Relaxed crystal structures

Ta2Se3 (P21/m), no spin, relaxed in r2SCAN+rVV10:
{"group": "P2_1/m", "cell": {"a": 6.54, "b": 3.411, "c": 9.216, "beta": 104.08}, "sites": [["Ta", "2e", 0.1131, 0.25, 0.1337], ["Ta", "2e", 0.3222, 0.25, 0.5019], ["Se", "2e", 0.9709, 0.25, 0.6575], ["Se", "2e", 0.5246, 0.25, 0.2941], ["Se", "2e", 0.726, 0.25, 0.0127]]}

InNb6Te3Se5 (P-6), relaxed in r2SCAN+rVV10:
{"group": "P-6", "cell": {"a": 10.272, "c": 3.538}, "sites": [["In", "1a", 0, 0, 0], ["Nb", "3j", 0.4858, 0.1121, 0], ["Nb", "3k", 0.1029, 0.6063, 0.5], ["Te", "3k", 0.0574, 0.3136, 0.5], ["Se", "1c", "1/3", "2/3", 0], ["Se", "1f", "2/3", "1/3", 0.5], ["Se", "3j", 0.3524, 0.2943, 0]]}

SbTe2Se6 (P-1), relaxed in r2SCAN+rVV10:
{"group": "P-1", "cell": {"a": 6.622, "b": 10.068, "c": 9.692, "alpha": 106.78, "beta": 67.38, "gamma": 88.84}, "sites": [["Sb", "2i", 0.8795, 0.2745, 0.1552], ["Se", "2i", 0.1194, 0.1469, 0.4662], ["Te", "2i", 0.2858, 0.3733, 0.4984], ["Se", "2i", -0.05, 0.5032, 0.896], ["Se", "2i", 0.5257, 0.6381, 0.7919], ["Se", "2i", 0.4574, 0.7237, 1.2065], ["Te", "2i", 0.6223, 0.9394, 0.1555], ["Se", "2i", 0.7476, 1.2241, 0.5196], ["Se", "2i", 0.9904, 0.1257, -0.1355]]}

SbTeSe4 (P-1), relaxed in r2SCAN+rVV10:
{"group": "P-1", "cell": {"a": 5.253, "b": 8.262, "c": 9.018, "alpha": 88.79, "beta": 84.33, "gamma": 93.43}, "sites": [["Sb", "2i", 0.6343, 0.1169, 0.2572], ["Se", "2i", -0.0042, 0.3363, 0.2958], ["Te", "2i", 0.7597, 0.5315, 0.1422], ["Se", "2i", 0.525, 0.6838, 0.3476], ["Se", "2i", -0.1599, 0.8869, 0.3997], ["Se", "2i", 0.7883, 0.0396, 0.9851]]}

NbTeSe (P21/m), relaxed in r2SCAN+rVV10:
{"group": "P2_1/m", "cell": {"a": 6.624, "b": 3.495, "c": 6.306, "beta": 90.42}, "sites": [["Nb", "2e", 0.1891, 0.25, 0.0074], ["Te", "2e", 0.5701, 0.25, 0.2451], ["Se", "2e", 0.9118, 0.25, 0.7175]]}
